Relaxed structures: R3c BiAlO3(11-20) on F-43m ZnTe(110)

2 cells of BiAlO3(11-20) on 3 of ZnTe(110), with [2-201] along [1-1-2]; the film is strained by −1.5% and −2.5% in the plane and +1.1% along its normal. The learned potential PET-MAD placed the film on the substrate, for up to three pairs of terminations. DFT then relaxed up to 6 Å on each side of the interface, with the rest of the substrate held and the rest of the film rigid, and the same atoms of each slab alone.

The strained slab of R3c BiAlO3(11-20) alone (28 Al, 28 Bi and 84 O atoms), relaxed in r2SCAN+rVV10:
140
Lattice="4.303 6.0853 0 -8.606 6.0853 0 0 0 32" pbc="T T F"
O 1.247 5.868 6.691
O -3.055 8.911 6.691
O -0.742 3.028 6.751
O -5.045 6.07 6.751
O -3.021 2.201 7.547
O -7.323 5.243 7.546
Bi -1.201 0.914 7.6
Bi 1 3.942 7.616
Bi -5.504 3.956 7.6
Bi -3.303 6.985 7.616
Al -1.929 3.649 8.047
Al -6.232 6.691 8.047
Al 0.313 6.771 8.037
Al -3.99 9.813 8.037
O -0.771 5.186 8.128
O -5.074 8.229 8.129
O -3.219 4.318 9.115
O -7.521 7.361 9.115
O 1.572 6.283 9.231
O -2.731 9.325 9.231
O -0.709 7.63 9.258
O -5.011 10.672 9.257
O -1.113 2.715 9.35
O -5.416 5.757 9.35
O 1.324 3.691 10.202
O -2.978 6.734 10.202
Al 0.172 2.226 10.545
Al -4.13 5.269 10.545
Bi -3.179 2.402 10.571
Al 2.333 5.301 10.551
Bi -7.482 5.444 10.571
Bi -1.05 5.476 10.64
Al -1.97 8.344 10.551
Bi -5.353 8.518 10.641
O -0.763 0.608 10.939
O -5.066 3.652 10.939
O -2.78 4.552 11.771
O -7.083 7.595 11.771
O 1.117 5.813 11.895
O -1.035 7.322 11.936
O -3.186 8.856 11.895
O -5.338 10.365 11.936
O -0.649 2.992 12.085
O -4.952 6.035 12.085
O -2.955 2.15 13.042
O -7.258 5.193 13.042
Bi -0.991 0.956 13.293
Al -1.973 3.773 13.289
Bi -5.294 3.998 13.293
Bi 1.16 3.998 13.29
Al -6.276 6.815 13.289
Al 0.178 6.816 13.291
Bi -3.143 7.041 13.29
Al -4.125 9.859 13.291
O -0.802 5.192 13.533
O -5.105 8.234 13.533
O 1.477 6.013 14.491
O -2.826 9.055 14.491
O -3.189 4.326 14.589
O -7.492 7.369 14.589
O -1.04 2.803 14.698
O -5.343 5.845 14.698
O -0.675 7.535 14.794
O -4.978 10.578 14.794
O 1.348 3.671 15.749
O -2.955 6.714 15.749
Al 0.178 2.252 15.998
Bi -3.143 2.477 15.996
Al -4.125 5.295 15.998
Al 2.33 5.294 15.995
Bi -7.446 5.52 15.996
Bi -0.991 5.52 15.999
Al -1.973 8.337 15.995
Bi -5.294 8.562 15.999
O -0.802 0.628 16.24
O -5.105 3.67 16.24
O -2.826 4.491 17.198
O -7.129 7.534 17.198
O 1.114 5.847 17.296
O -3.189 8.89 17.296
O -1.04 7.367 17.404
O -5.343 10.409 17.404
O -0.675 2.971 17.5
O -4.978 6.014 17.5
O -2.955 2.15 18.455
O -7.258 5.193 18.455
Bi -0.991 0.956 18.706
Al -1.973 3.773 18.702
Bi -5.294 3.998 18.706
Bi 1.16 3.998 18.703
Al -6.276 6.815 18.702
Al 0.178 6.816 18.704
Bi -3.143 7.041 18.703
Al -4.125 9.859 18.704
O -0.802 5.192 18.946
O -5.105 8.234 18.946
O 1.477 6.013 19.904
O -2.826 9.055 19.904
O -3.191 4.291 20.038
O -7.494 7.333 20.038
O -1.038 2.78 20.091
O -5.341 5.823 20.091
O -0.645 7.584 20.209
O -4.948 10.626 20.209
O 1.378 3.648 21.06
O -2.925 6.691 21.06
Bi -3.207 2.447 21.348
Bi -7.51 5.49 21.348
Al 0.171 2.258 21.434
Al -4.132 5.301 21.434
Al 2.318 5.271 21.441
Bi -1.025 5.458 21.397
Al -1.985 8.313 21.441
Bi -5.328 8.5 21.397
O -0.832 0.645 21.752
O -5.135 3.688 21.752
O 1.034 5.757 22.64
O -3.269 8.8 22.64
O -2.87 4.57 22.712
O -7.173 7.613 22.712
O -0.601 3.201 22.775
O -4.904 6.244 22.775
O -1.078 7.363 22.867
O -5.381 10.406 22.867
O -2.945 2.147 23.863
Al -1.858 3.739 23.947
O -7.248 5.19 23.863
Al 0.213 6.706 23.933
Al -6.161 6.782 23.947
Al -4.09 9.748 23.933
Bi -1.156 0.932 24.391
Bi -5.459 3.974 24.391
Bi 0.935 3.977 24.388
O -0.873 5.251 24.428
Bi -3.368 7.019 24.388
O -5.176 8.293 24.428
O 1.404 6.074 25.229
O -2.899 9.117 25.229
O -0.964 2.857 25.321
O -5.267 5.9 25.321
